Relaxed structures from a DFT study of Cl substituting for Cu at the coincidence interface of Al-terminated θ-CuAl2(001) with Ti(0001)

They can include metastable forms and reference structures, such as a clean host or a free molecule. Learned potentials proposed many of the starting structures, and made any amorphous part.

A periodic cell (Al60ClCu29Ti60), relaxed in r2SCAN with the first 33 atoms held:
150
Lattice="6.0007 6.0007 0 -12.0015 6.0007 0 -1.7239 -0.3663 21.6312" pbc="T T T"
Cu -4.832 5.656 0.276
Al -7.832 8.625 0.277
Al -4.163 10.399 0.41
Al -1.536 2.36 0.466
Ti 0.922 6.165 18.392
Ti -7.492 8.605 18.368
Ti -3.84 4.972 18.502
Ti -0.301 1.353 18.566
Ti -6.139 2.636 18.611
Ti 3.599 5.186 18.623
Ti -8.747 3.722 18.656
Ti -0.957 4.064 18.813
Ti -9.323 6.45 18.86
Ti -4.796 7.582 18.874
Ti 1.766 3.114 19.14
Ti -6.548 5.341 19.232
Ti -2.065 6.854 19.246
Ti -3.009 1.9 19.301
Ti -5.499 10.45 19.293
Cu -2.578 4.207 20.701
Cu 0.561 7.338 20.675
Cu -8.02 9.751 20.707
Al -4.906 3.702 20.839
Cu -11.01 6.674 20.825
Al 1.985 5.353 20.946
Al -6.831 7.6 20.859
Al -1.377 0.163 21.082
Al -0.518 2.738 21.098
Al -9.131 5.097 21.092
Al -7.426 2.849 21.201
Al -4.099 6.186 21.247
Cu -3.94 8.69 21.194
Al -0.828 5.589 21.53
Cu -3.838 7.82 1.31
Cu -6.892 10.87 1.303
Cu -1.035 4.846 1.369
Cu -10.022 7.785 1.385
Cu 2.02 7.767 1.364
Cu -6.751 4.536 1.488
Al -7.916 6.707 2.385
Al -3.048 3.828 2.534
Al 3.007 3.856 2.542
Al -6 8.711 2.459
Al 0.039 2.795 2.615
Al 1.055 5.752 2.628
Al -1.972 6.818 2.585
Al 4.083 6.791 2.628
Al -2.859 9.758 2.616
Al -10.843 5.722 2.658
Al -4.934 5.821 2.717
Al 0.004 8.62 2.692
Cu -3.935 1.788 3.749
Cu -1.005 4.787 3.735
Cu -6.923 10.768 3.718
Cu -6.97 4.814 3.841
Cu -9.924 7.792 3.77
Cu -3.988 7.855 3.776
Al 0.028 0.843 4.925
Al -4.921 3.845 4.949
Al 1.074 3.867 4.929
Al -3.084 5.784 4.912
Al -0.029 6.881 4.932
Al -7.915 8.78 4.931
Al -1.913 2.726 4.95
Al 2.983 5.735 4.959
Al -8.991 5.779 5.005
Al -6.047 6.9 4.997
Al -1.939 8.77 5.035
Al -4.907 9.861 4.967
Cu -1.036 4.837 6.083
Cu -6.909 10.782 6.146
Cu -3.961 1.799 6.15
Cu -6.966 4.813 6.233
Cu -9.963 7.844 6.178
Cu -4.001 7.862 6.208
Al -1.748 0.828 7.127
Al -3.151 3.979 7.181
Al 1.042 5.654 7.162
Al -1.972 6.897 7.211
Al -5.939 2.747 7.3
Al -0.051 2.832 7.29
Al 3.107 3.844 7.314
Al -10.883 5.801 7.37
Al -5.028 5.904 7.381
Al -7.908 6.878 7.359
Al -5.973 8.804 7.419
Al -2.954 9.832 7.481
Cu -1.134 4.937 8.48
Cu -9.974 7.96 8.627
Cu -6.91 4.686 8.683
Cu -3.927 7.853 8.748
Cu -6.933 10.834 8.689
Cl -3.212 1.385 9.002
Al -1.388 8.17 9.545
Al -0.163 1.087 9.553
Al -3.408 5.616 9.623
Al -8.887 5.899 9.727
Al -4.764 10.049 9.677
Al 0.562 6.308 9.774
Al -7.721 8.559 9.754
Al -2.186 3.285 9.912
Al 0.406 3.632 9.858
Al 2.864 4.681 9.914
Al -5.929 6.611 9.915
Al -5.065 3.423 9.972
Ti -1.492 5.551 11.44
Ti -10.193 7.913 11.399
Ti -3.192 1.13 11.454
Ti -7.114 4.306 11.536
Ti -3.158 8.167 11.538
Ti -6.693 11.479 11.567
Ti -5.823 8.77 11.84
Ti 1.237 4.914 11.998
Ti -7.753 6.934 11.96
Ti 0.014 7.626 12.046
Ti -0.839 2.389 12.105
Ti -3.5 3.866 12.087
Ti -9.814 4.92 12.155
Ti -4.756 6.079 12.363
Ti -8.366 9.577 12.431
Ti -2.046 6.993 13.921
Ti -5.612 3.41 14.028
Ti -0.954 4.478 14.013
Ti 3.815 5.723 13.998
Ti -3.157 2.21 14.111
Ti 1.495 3.305 14.129
Ti -9.403 6.868 14.081
Ti -5.729 10.535 14.094
Ti -8.338 3.637 14.189
Ti -6.821 5.763 14.182
Ti -4.474 8.099 14.16
Ti 1.174 6.051 14.422
Ti -0.027 1.153 14.508
Ti -7.15 8.329 14.575
Ti -3.547 4.873 14.686
Ti -0.269 7.551 16.041
Ti -8.662 9.928 16.117
Ti -9.833 5.041 16.211
Ti -1.443 2.741 16.333
Ti -5.073 6.341 16.359
Ti -3.015 0.592 16.512
Ti -6.659 4.154 16.57
Ti 0.74 4.215 16.635
Ti -1.725 5.419 16.631
Ti -10.203 7.709 16.635
Ti -4.141 2.998 16.699
Ti -12.498 5.398 16.689
Ti -7.706 6.578 16.669
Ti -2.891 7.89 16.689
Ti -5.384 8.988 16.657

A periodic cell (Al60ClCu29Ti60), relaxed in r2SCAN with the first 33 atoms held:
150
Lattice="6.0007 6.0007 0 -12.0015 6.0007 0 -1.7239 -0.3663 21.6312" pbc="T T T"
Cu -4.832 5.656 0.276
Al -7.832 8.625 0.277
Al -4.163 10.399 0.41
Al -1.536 2.36 0.466
Ti 0.922 6.165 18.392
Ti -7.492 8.605 18.368
Ti -3.84 4.972 18.502
Ti -0.301 1.353 18.566
Ti -6.139 2.636 18.611
Ti 3.599 5.186 18.623
Ti -8.747 3.722 18.656
Ti -0.957 4.064 18.813
Ti -9.323 6.45 18.86
Ti -4.796 7.582 18.874
Ti 1.766 3.114 19.14
Ti -6.548 5.341 19.232
Ti -2.065 6.854 19.246
Ti -3.009 1.9 19.301
Ti -5.499 10.45 19.293
Cu -2.578 4.207 20.701
Cu 0.561 7.338 20.675
Cu -8.02 9.751 20.707
Al -4.906 3.702 20.839
Cu -11.01 6.674 20.825
Al 1.985 5.353 20.946
Al -6.831 7.6 20.859
Al -1.377 0.163 21.082
Al -0.518 2.738 21.098
Al -9.131 5.097 21.092
Al -7.426 2.849 21.201
Al -4.099 6.186 21.247
Cu -3.94 8.69 21.194
Al -0.828 5.589 21.53
Cu -3.791 7.826 1.295
Cu -6.838 10.886 1.278
Cu -0.931 4.828 1.396
Cu -9.983 7.816 1.392
Cu 2.056 7.814 1.387
Cu -6.676 4.537 1.485
Al -7.845 6.703 2.361
Al -5.934 8.72 2.412
Al -1.864 0.786 2.613
Al 0.086 2.791 2.65
Al -2.926 3.834 2.601
Al 3.067 3.871 2.55
Al -10.762 5.743 2.63
Al 1.127 5.784 2.647
Al -1.902 6.812 2.558
Al -2.776 9.786 2.582
Al -4.824 5.81 2.719
Al 0.072 8.637 2.748
Cu -3.898 7.879 3.741
Cu -6.83 10.773 3.668
Cu -3.841 1.809 3.806
Cu -6.846 4.837 3.842
Cu -0.881 4.817 3.791
Cu -9.835 7.801 3.772
Al 0.104 0.88 4.896
Al 3.063 5.716 4.913
Al -2.943 5.8 4.926
Al -7.817 8.774 4.896
Al -4.783 9.924 4.893
Al -1.791 2.787 4.975
Al -4.794 3.87 5.017
Al 1.176 3.852 4.998
Al -8.839 5.832 4.994
Al -5.924 6.923 4.989
Al 0.102 6.876 4.987
Al -1.775 8.783 4.96
Cu -3.857 7.905 6.134
Cu -6.856 10.82 6.055
Cu -3.853 1.816 6.199
Cu -0.875 4.857 6.186
Cu -9.849 7.815 6.228
Cu -6.781 4.842 6.26
Al -1.702 0.902 7.064
Al -1.795 7.011 7.136
Al 3.198 3.772 7.233
Al -10.852 5.826 7.221
Al -2.872 9.998 7.165
Al -2.948 3.939 7.294
Al 1.25 5.709 7.292
Al -4.81 5.924 7.311
Al -5.833 8.909 7.322
Al 0.174 2.875 7.413
Al -7.721 6.917 7.363
Al -5.791 2.827 7.467
Cu -6.804 10.985 8.502
Cu -3.555 1.685 8.598
Cu -1.031 5.12 8.587
Cu -3.734 8.088 8.583
Cu -6.655 4.898 8.841
Al -0.959 1.14 9.636
Al 2.868 5.091 9.594
Al -3.433 5.734 9.622
Al -7.545 8.899 9.593
Al -5.725 7.057 9.746
Al -1.419 7.877 9.671
Al -8.754 4.185 9.793
Al -2.27 3.379 9.881
Al 0.68 6.438 9.858
Cl -9.687 7.357 9.867
Al 0.451 3.639 9.996
Al -5.196 9.887 10.019
Al -5.006 3.221 10.075
Ti -7.994 6.425 11.337
Ti -3.178 1.243 11.39
Ti -1.448 5.538 11.412
Ti -3.423 7.938 11.409
Ti -7.192 11.066 11.459
Ti -11.044 6.746 11.737
Ti -7.108 3.91 11.793
Ti -9.142 8.956 11.754
Ti -0.883 2.636 12.14
Ti 1.323 5.04 12.111
Ti -5.015 5.906 12.145
Ti -6.342 8.423 12.051
Ti -3.49 3.859 12.213
Ti -9.823 4.455 12.303
Ti 0.091 7.557 12.256
Ti 3.582 5.352 13.896
Ti -9.472 6.789 13.91
Ti -2.15 7.002 13.912
Ti -6.922 5.807 13.977
Ti -3.19 2.121 14.116
Ti 1.365 3.248 14.089
Ti -5.651 3.402 14.146
Ti -1.08 4.502 14.06
Ti -4.658 8.026 14.116
Ti -5.785 10.532 14.095
Ti -0.222 1.117 14.479
Ti -8.396 3.565 14.472
Ti 1.041 6.066 14.547
Ti -7.407 8.463 14.542
Ti -3.67 4.916 14.719
Ti -0.386 7.561 16.098
Ti -9.932 5.057 16.264
Ti -8.767 9.88 16.275
Ti -1.508 2.726 16.388
Ti -5.181 6.321 16.403
Ti 2.939 6.57 16.469
Ti -6.707 4.182 16.597
Ti 0.668 4.191 16.634
Ti -12.576 5.391 16.648
Ti -1.795 5.397 16.642
Ti -7.798 6.597 16.564
Ti -10.297 7.673 16.564
Ti -5.47 8.977 16.63
Ti -4.187 2.989 16.71
Ti -2.996 7.835 16.682

A slab (Al60ClCu29Ti60, net moment 5.4 μB), relaxed in r2SCAN with the first 33 atoms held:
150
Lattice="6.0007 6.0007 0 -12.0015 6.0007 0 0 0 32.61" pbc="T T F"
Ti -7.492 8.605 13.248
Ti 0.922 6.165 13.272
Ti -0.301 1.353 13.446
Ti -3.84 4.972 13.382
Ti 3.599 5.186 13.503
Ti -0.138 8.637 13.491
Ti -2.746 9.723 13.536
Ti -0.957 4.064 13.693
Ti -9.323 6.45 13.74
Ti -4.796 7.582 13.754
Ti 1.766 3.114 14.02
Ti -6.548 5.341 14.112
Ti -2.065 6.854 14.126
Ti -3.009 1.9 14.181
Ti -5.499 10.45 14.173
Cu -2.578 4.207 15.581
Cu 0.561 7.338 15.555
Cu -8.02 9.751 15.587
Al -4.906 3.702 15.719
Cu -11.01 6.674 15.705
Al -6.831 7.6 15.739
Al 1.985 5.353 15.826
Al -0.518 2.738 15.978
Al -9.131 5.097 15.972
Al 4.624 6.164 15.962
Al -4.099 6.186 16.127
Cu -3.94 8.69 16.074
Al -1.425 8.85 16.081
Al -0.828 5.589 16.41
Cu -6.556 5.29 16.787
Al -9.556 8.259 16.788
Al -5.887 10.033 16.922
Al -3.26 1.994 16.977
Cl -10.852 6.023 4.971
Ti 5.306 5.866 6.647
Ti 2.506 6.624 6.623
Ti 1.307 1.856 6.674
Ti -4.178 3.48 6.726
Ti -7.092 4.244 6.681
Ti 0.668 4.691 6.672
Ti -2.26 5.452 6.692
Ti -7.777 7.112 6.733
Ti -3.025 8.284 6.733
Ti -5.929 8.941 6.741
Ti -9.733 4.915 6.956
Ti -1.354 2.531 7.062
Ti 3.449 3.715 7.069
Ti -4.945 6.142 7.113
Ti -0.168 7.333 7.074
Ti -5.82 3.283 8.916
Ti 1.518 3.35 8.942
Ti -1.019 4.453 8.914
Ti 3.782 5.658 8.894
Ti -9.425 6.827 8.902
Ti -5.662 10.603 8.906
Ti -3.28 2.193 8.966
Ti -6.868 5.793 8.968
Ti -2.101 6.992 8.975
Ti -4.614 8.065 8.983
Ti -0.099 1.25 9.24
Ti 1.128 6.027 9.176
Ti -2.508 9.682 9.209
Ti -3.68 4.851 9.287
Ti -7.271 8.445 9.278
Ti -0.292 7.477 11
Ti 3.277 3.898 11.068
Ti -1.511 2.695 11.219
Ti -9.899 5.06 11.244
Ti -5.097 6.308 11.215
Ti -6.739 4.16 11.444
Ti 2.905 6.589 11.376
Ti -4.191 3.04 11.524
Ti 0.665 4.222 11.462
Ti -1.842 5.366 11.464
Ti 5.443 5.444 11.495
Ti -7.747 6.63 11.469
Ti -10.276 7.714 11.472
Ti -5.463 8.982 11.472
Ti -2.944 7.874 11.585
Cu 3.393 4.489 17.819
Cu -5.549 7.425 17.831
Cu 0.262 1.409 17.881
Cu -2.738 4.469 17.903
Cu 0.335 7.374 17.91
Cu -2.445 10.135 17.985
Al -9.616 6.305 18.854
Al -7.696 8.317 18.95
Al -1.653 2.426 19.124
Al -4.709 3.42 19.116
Al 1.285 3.481 19.051
Al -3.67 6.426 19.119
Al -4.553 9.357 19.11
Al -6.601 5.397 19.235
Al -0.658 5.381 19.166
Al 2.398 6.416 19.153
Al -1.679 8.234 19.238
Al -6.551 11.342 19.156
Cu 0.383 1.393 20.243
Cu 3.376 4.376 20.228
Cu -8.647 4.409 20.326
Cu -2.68 4.405 20.296
Cu -5.675 7.447 20.299
Cu 0.379 7.392 20.332
Al -9.617 8.369 21.434
Al -3.6 2.36 21.509
Al -6.596 3.446 21.538
Al -0.606 3.46 21.472
Al 1.301 5.344 21.501
Al -10.68 5.378 21.458
Al -4.724 5.381 21.507
Al -7.711 6.474 21.522
Al -1.695 6.455 21.522
Al 4.311 6.455 21.455
Al -3.606 8.348 21.539
Al -6.609 9.457 21.476
Cu 0.345 1.409 22.675
Cu -8.646 4.403 22.705
Cu -2.673 4.426 22.683
Cu 3.351 4.415 22.654
Cu -5.664 7.43 22.728
Cu 0.359 7.396 22.745
Al -1.72 2.327 23.741
Al 1.296 3.436 23.758
Al -9.602 6.505 23.759
Al -6.584 11.371 23.752
Al -4.704 3.457 23.893
Al -0.613 5.333 23.863
Al -6.615 5.385 23.896
Al 2.401 6.41 23.887
Al -3.608 6.478 23.869
Al -7.707 8.415 23.883
Al -1.688 8.362 23.898
Al -4.691 9.49 23.872
Cu -2.636 4.39 25.139
Cu -8.683 4.437 25.17
Cu 3.349 4.415 25.153
Cu 0.389 7.373 25.225
Cu -5.696 7.465 25.212
Al -0.599 3.174 26.039
Al -3.416 2.242 26.053
Al 2.171 2.373 26.082
Al -6.564 3.52 26.126
Al 1.169 5.13 26.052
Al -4.713 5.359 26.126
Al -10.719 5.666 26.06
Al -1.738 6.469 26.116
Al 4.528 6.464 26.054
Al -7.885 6.588 26.065
Al -3.558 8.323 26.11
Al -6.476 9.7 26.058

A slab (Al60ClCu29Ti60, net moment 6.6 μB), relaxed in r2SCAN with the first 33 atoms held:
150
Lattice="6.0007 6.0007 0 -12.0015 6.0007 0 0 0 32.61" pbc="T T F"
Ti -7.492 8.605 13.248
Ti 0.922 6.165 13.272
Ti -0.301 1.353 13.446
Ti -3.84 4.972 13.382
Ti 3.599 5.186 13.503
Ti -0.138 8.637 13.491
Ti -2.746 9.723 13.536
Ti -0.957 4.064 13.693
Ti -9.323 6.45 13.74
Ti -4.796 7.582 13.754
Ti 1.766 3.114 14.02
Ti -6.548 5.341 14.112
Ti -2.065 6.854 14.126
Ti -3.009 1.9 14.181
Ti -5.499 10.45 14.173
Cu -2.578 4.207 15.581
Cu 0.561 7.338 15.555
Cu -8.02 9.751 15.587
Al -4.906 3.702 15.719
Cu -11.01 6.674 15.705
Al -6.831 7.6 15.739
Al 1.985 5.353 15.826
Al -0.518 2.738 15.978
Al -9.131 5.097 15.972
Al 4.624 6.164 15.962
Al -4.099 6.186 16.127
Cu -3.94 8.69 16.074
Al -1.425 8.85 16.081
Al -0.828 5.589 16.41
Cu -6.556 5.29 16.787
Al -9.556 8.259 16.788
Al -5.887 10.033 16.922
Al -3.26 1.994 16.977
Ti -2.146 5.587 6.495
Ti -7.032 4.197 6.624
Ti 2.476 6.781 6.649
Ti 1.299 1.8 6.704
Ti 0.708 4.71 6.695
Ti 5.409 5.876 6.683
Ti -7.882 7.081 6.692
Ti -3.024 8.301 6.705
Ti -5.912 8.976 6.738
Ti -3.984 3.598 6.791
Ti -1.341 2.506 7.04
Ti -9.728 4.93 7.022
Ti 3.449 3.722 7.11
Ti -0.162 7.314 7.094
Ti -4.887 6.175 7.161
Ti -5.761 3.296 8.896
Ti -1.036 4.472 8.864
Ti 3.782 5.668 8.859
Ti -6.855 5.792 8.935
Ti -3.253 2.195 9.023
Ti 1.502 3.342 8.955
Ti -9.431 6.828 8.952
Ti -2.108 6.994 8.965
Ti -4.587 8.094 8.999
Ti -5.669 10.605 8.95
Ti 1.14 6.019 9.185
Ti -2.455 9.677 9.191
Ti -0.114 1.258 9.266
Ti -3.656 4.854 9.35
Ti -7.255 8.429 9.251
Ti 3.293 3.899 11.037
Ti -0.283 7.498 10.978
Ti -1.5 2.716 11.233
Ti -9.887 5.05 11.231
Ti -5.096 6.324 11.203
Ti -6.716 4.166 11.438
Ti 2.922 6.587 11.381
Ti 0.682 4.221 11.472
Ti -1.817 5.381 11.462
Ti -7.74 6.628 11.468
Ti -10.268 7.713 11.487
Ti -5.463 8.985 11.487
Ti -6.549 11.444 11.509
Ti -4.184 3.031 11.553
Ti -2.935 7.879 11.588
Cu 3.401 4.493 17.827
Cu -5.542 7.422 17.813
Cu 0.276 1.413 17.898
Cu -2.709 4.446 17.899
Cu 0.347 7.358 17.91
Cu -2.449 10.13 17.984
Al -9.604 6.301 18.863
Al -7.692 8.319 18.947
Al -1.644 2.406 19.143
Al -4.694 3.405 19.118
Al 1.313 3.469 19.084
Al -3.66 6.413 19.088
Al -4.554 9.352 19.103
Al -6.599 5.355 19.229
Al -0.641 5.367 19.168
Al 2.412 6.416 19.166
Al -1.67 8.231 19.23
Al -6.538 11.348 19.172
Cu 3.399 4.383 20.248
Cu -5.68 7.421 20.246
Cu 0.401 1.389 20.277
Cu -8.658 4.397 20.338
Cu -2.666 4.399 20.284
Cu 0.384 7.378 20.329
Al -3.597 2.354 21.501
Al -6.622 3.434 21.54
Al -0.591 3.456 21.491
Al -4.718 5.342 21.452
Al 1.317 5.339 21.518
Al -10.674 5.389 21.511
Al -1.692 6.45 21.509
Al -7.751 6.461 21.496
Al 4.339 6.466 21.502
Al -3.609 8.333 21.512
Al -9.604 8.382 21.472
Al -6.589 9.446 21.46
Cu -5.68 7.366 22.627
Cu 0.352 1.419 22.724
Cu -8.687 4.413 22.739
Cu -2.664 4.425 22.664
Cu 3.395 4.445 22.678
Cu 0.34 7.406 22.738
Al -1.708 2.36 23.791
Al 1.355 3.451 23.794
Al -3.615 6.476 23.808
Al -7.747 8.359 23.782
Al -4.743 9.389 23.806
Al -4.688 3.453 23.868
Al -6.639 5.328 23.85
Al -0.584 5.34 23.884
Al 2.415 6.479 23.86
Al -1.715 8.38 23.916
Al -6.535 11.406 23.912
Al -9.756 6.445 23.99
Cu -2.602 4.418 25.107
Cu -5.721 7.317 25.051
Cu -8.705 4.402 25.234
Cu 3.465 4.542 25.155
Cu 0.346 7.4 25.215
Al -0.467 3.333 25.991
Al -7.891 6.572 26.046
Al -3.482 2.31 26.078
Al 2.398 2.577 26.138
Al -6.491 3.581 26.104
Al 1.303 5.274 26.085
Al -4.614 5.383 26.127
Al -1.839 6.557 26.073
Al 4.503 6.639 26.159
Al -3.782 8.336 26.172
Al -6.762 9.168 26.208
Al -4.878 10.958 26.213
Cl 0.218 0.256 27.917

A slab (Al60ClCu29Ti60, net moment 6.5 μB), relaxed in r2SCAN with the first 33 atoms held:
150
Lattice="6.0007 6.0007 0 -12.0015 6.0007 0 0 0 32.61" pbc="T T F"
Ti -7.492 8.605 13.248
Ti 0.922 6.165 13.272
Ti -0.301 1.353 13.446
Ti -3.84 4.972 13.382
Ti 3.599 5.186 13.503
Ti -0.138 8.637 13.491
Ti -2.746 9.723 13.536
Ti -0.957 4.064 13.693
Ti -9.323 6.45 13.74
Ti -4.796 7.582 13.754
Ti 1.766 3.114 14.02
Ti -6.548 5.341 14.112
Ti -2.065 6.854 14.126
Ti -3.009 1.9 14.181
Ti -5.499 10.45 14.173
Cu -2.578 4.207 15.581
Cu 0.561 7.338 15.555
Cu -8.02 9.751 15.587
Al -4.906 3.702 15.719
Cu -11.01 6.674 15.705
Al -6.831 7.6 15.739
Al 1.985 5.353 15.826
Al -0.518 2.738 15.978
Al -9.131 5.097 15.972
Al 4.624 6.164 15.962
Al -4.099 6.186 16.127
Cu -3.94 8.69 16.074
Al -1.425 8.85 16.081
Al -0.828 5.589 16.41
Cu -6.556 5.29 16.787
Al -9.556 8.259 16.788
Al -5.887 10.033 16.922
Al -3.26 1.994 16.977
Ti -2.147 5.583 6.495
Ti -7.034 4.197 6.625
Ti 2.477 6.781 6.649
Ti 1.299 1.799 6.703
Ti 0.708 4.71 6.694
Ti 5.41 5.876 6.682
Ti -7.882 7.081 6.692
Ti -3.024 8.301 6.705
Ti -5.912 8.975 6.738
Ti -3.985 3.599 6.792
Ti -1.34 2.506 7.038
Ti -9.729 4.929 7.023
Ti 3.45 3.722 7.11
Ti -0.162 7.314 7.094
Ti -4.888 6.175 7.162
Ti -5.761 3.296 8.896
Ti -1.036 4.472 8.863
Ti 3.782 5.667 8.859
Ti -6.854 5.791 8.935
Ti -3.252 2.195 9.022
Ti 1.502 3.341 8.954
Ti -9.43 6.827 8.951
Ti -2.108 6.993 8.964
Ti -4.587 8.094 9
Ti -5.669 10.605 8.95
Ti 1.141 6.019 9.184
Ti -2.454 9.676 9.191
Ti -0.114 1.258 9.264
Ti -7.255 8.429 9.252
Ti -3.656 4.854 9.351
Ti 3.293 3.899 11.037
Ti -0.282 7.497 10.978
Ti -1.5 2.715 11.232
Ti -9.888 5.05 11.231
Ti -5.096 6.324 11.204
Ti -6.715 4.166 11.437
Ti 2.921 6.587 11.381
Ti 0.682 4.221 11.471
Ti -1.817 5.381 11.461
Ti -7.74 6.627 11.468
Ti -10.268 7.713 11.487
Ti -5.463 8.985 11.488
Ti -6.549 11.444 11.508
Ti -4.183 3.031 11.553
Ti -2.934 7.878 11.587
Cu 3.405 4.49 17.814
Cu -5.535 7.42 17.822
Cu 0.268 1.413 17.897
Cu -2.718 4.449 17.916
Cu 0.322 7.375 17.899
Cu -2.448 10.141 17.978
Al -9.604 6.314 18.867
Al -7.686 8.315 18.949
Al -4.712 3.417 19.117
Al 1.293 3.473 19.066
Al -3.668 6.403 19.127
Al 2.374 6.397 19.139
Al -4.546 9.348 19.103
Al -1.66 2.412 19.151
Al -6.601 5.392 19.226
Al -0.654 5.361 19.169
Al -1.689 8.229 19.214
Al -6.532 11.339 19.169
Cu 3.39 4.378 20.215
Cu 0.379 1.395 20.276
Cu -8.649 4.405 20.32
Cu -2.677 4.388 20.326
Cu -5.67 7.434 20.279
Cu 0.361 7.379 20.303
Al -9.617 8.373 21.44
Al -3.612 2.352 21.509
Al -6.603 3.447 21.505
Al -0.64 3.455 21.54
Al 1.29 5.318 21.474
Al -10.691 5.385 21.478
Al -4.705 5.369 21.52
Al -1.729 6.417 21.533
Al -7.729 6.482 21.486
Al 4.306 6.469 21.467
Al -3.617 8.339 21.532
Al -6.591 9.441 21.453
Cu 3.384 4.42 22.609
Cu 0.322 1.427 22.699
Cu -8.688 4.425 22.689
Cu -5.67 7.39 22.703
Cu 0.308 7.36 22.685
Cu -2.696 4.4 22.779
Al -4.766 3.422 23.801
Al 1.37 3.47 23.781
Al -6.656 5.335 23.847
Al 2.409 6.489 23.769
Al -1.766 8.346 23.801
Al -7.723 8.367 23.807
Al -6.583 11.379 23.833
Al -0.66 5.291 23.908
Al -9.643 6.479 23.87
Al -4.727 9.423 23.853
Al -1.691 2.483 23.97
Al -3.639 6.377 23.959
Cu -8.708 4.414 25.145
Cu 3.429 4.459 25.052
Cu 0.258 7.305 25.099
Cu 0.34 1.448 25.204
Cu -5.678 7.318 25.18
Al -4.985 5.018 26.033
Al 4.177 6.633 26.033
Al -3.803 2.375 26.104
Al -7.854 6.566 26.064
Al -3.61 8.317 26.114
Al -6.614 9.386 26.127
Al -4.825 11.274 26.092
Al 2.398 2.512 26.159
Al -0.227 3.647 26.155
Al 1.572 5.511 26.188
Al -1.775 6.47 26.171
Al -0.863 9.181 26.247
Cl -1.678 4.752 27.776

A slab (Al60ClCu29Ti60, net moment 6.5 μB), relaxed in r2SCAN with the first 33 atoms held:
150
Lattice="6.0007 6.0007 0 -12.0015 6.0007 0 0 0 32.61" pbc="T T F"
Ti -7.492 8.605 13.248
Ti 0.922 6.165 13.272
Ti -0.301 1.353 13.446
Ti -3.84 4.972 13.382
Ti 3.599 5.186 13.503
Ti -0.138 8.637 13.491
Ti -2.746 9.723 13.536
Ti -0.957 4.064 13.693
Ti -9.323 6.45 13.74
Ti -4.796 7.582 13.754
Ti 1.766 3.114 14.02
Ti -6.548 5.341 14.112
Ti -2.065 6.854 14.126
Ti -3.009 1.9 14.181
Ti -5.499 10.45 14.173
Cu -2.578 4.207 15.581
Cu 0.561 7.338 15.555
Cu -8.02 9.751 15.587
Al -4.906 3.702 15.719
Cu -11.01 6.674 15.705
Al -6.831 7.6 15.739
Al 1.985 5.353 15.826
Al -0.518 2.738 15.978
Al -9.131 5.097 15.972
Al 4.624 6.164 15.962
Al -4.099 6.186 16.127
Cu -3.94 8.69 16.074
Al -1.425 8.85 16.081
Al -0.828 5.589 16.41
Cu -6.556 5.29 16.787
Al -9.556 8.259 16.788
Al -5.887 10.033 16.922
Al -3.26 1.994 16.977
Ti -2.146 5.584 6.495
Ti -7.032 4.197 6.624
Ti 2.477 6.78 6.649
Ti 1.299 1.8 6.703
Ti 0.708 4.709 6.694
Ti 5.411 5.876 6.684
Ti -7.881 7.08 6.692
Ti -3.023 8.301 6.705
Ti -5.911 8.976 6.738
Ti -3.984 3.598 6.791
Ti -1.34 2.506 7.04
Ti -9.728 4.929 7.022
Ti 3.45 3.721 7.109
Ti -0.162 7.314 7.093
Ti -4.887 6.175 7.162
Ti -5.761 3.296 8.895
Ti -1.036 4.471 8.863
Ti 3.783 5.667 8.859
Ti -6.855 5.791 8.935
Ti -3.253 2.194 9.022
Ti 1.502 3.341 8.954
Ti -9.431 6.827 8.951
Ti -2.107 6.993 8.964
Ti -4.587 8.094 9
Ti -5.668 10.605 8.951
Ti 1.14 6.018 9.184
Ti -2.454 9.676 9.191
Ti -0.114 1.257 9.266
Ti -7.255 8.428 9.251
Ti -3.656 4.853 9.351
Ti 3.293 3.898 11.037
Ti -0.282 7.497 10.978
Ti -1.501 2.715 11.233
Ti -9.887 5.05 11.23
Ti -5.095 6.324 11.202
Ti -6.715 4.165 11.437
Ti 2.921 6.586 11.381
Ti 0.681 4.22 11.471
Ti -1.817 5.38 11.461
Ti -7.739 6.627 11.469
Ti -10.268 7.712 11.487
Ti -5.462 8.985 11.487
Ti -6.549 11.443 11.509
Ti -4.184 3.031 11.552
Ti -2.934 7.878 11.587
Cu 3.398 4.486 17.807
Cu -5.542 7.423 17.836
Cu 0.262 1.411 17.893
Cu -2.731 4.455 17.908
Cu 0.31 7.392 17.888
Cu -2.461 10.149 17.997
Al -9.606 6.314 18.888
Al -7.677 8.315 18.95
Al -1.672 2.4 19.146
Al -4.731 3.436 19.097
Al 1.281 3.463 19.066
Al -3.684 6.409 19.128
Al 2.389 6.41 19.123
Al -4.558 9.356 19.133
Al -6.625 5.41 19.242
Al -0.669 5.376 19.155
Al -1.697 8.248 19.236
Al -6.542 11.336 19.156
Cu 3.379 4.368 20.196
Cu 0.397 1.374 20.264
Cu -2.689 4.4 20.309
Cu -5.667 7.436 20.319
Cu 0.367 7.392 20.277
Cu -8.653 4.408 20.364
Al 1.286 5.319 21.429
Al 4.32 6.45 21.434
Al -9.586 8.334 21.426
Al -3.597 2.346 21.466
Al -6.617 3.449 21.529
Al -0.614 3.433 21.488
Al -10.655 5.36 21.524
Al -4.733 5.366 21.528
Al -1.727 6.455 21.502
Al -6.59 9.445 21.469
Al -7.695 6.432 21.582
Al -3.628 8.37 21.595
Cu 3.346 4.415 22.572
Cu 0.365 7.369 22.643
Cu 0.367 1.385 22.669
Cu -2.668 4.388 22.708
Cu -8.664 4.386 22.814
Cu -5.652 7.388 22.773
Al -1.682 2.336 23.841
Al -4.76 3.441 23.832
Al 1.352 3.418 23.779
Al -0.568 5.296 23.789
Al 2.442 6.449 23.758
Al -1.692 8.292 23.818
Al -7.685 8.406 23.802
Al -6.595 11.334 23.77
Al -3.629 6.393 23.941
Al -6.723 5.371 23.994
Al -9.585 6.427 23.957
Al -4.676 9.459 23.989
Cu 3.385 4.433 25.008
Cu 0.383 1.402 25.141
Cu 0.408 7.33 25.052
Cu -2.684 4.352 25.171
Cu -5.616 7.369 25.279
Al -0.513 3.519 26.048
Al -3.547 2.225 26.053
Al -4.933 5.11 26.1
Al 1.375 5.342 26.058
Al 4.337 6.415 26.094
Al -3.342 8.179 26.056
Al 2.315 2.584 26.171
Al -1.519 6.3 26.154
Al -7.822 6.785 26.2
Al -0.716 9.198 26.167
Al -6.663 9.46 26.158
Al -4.875 11.332 26.218
Cl -9.092 5.369 27.765
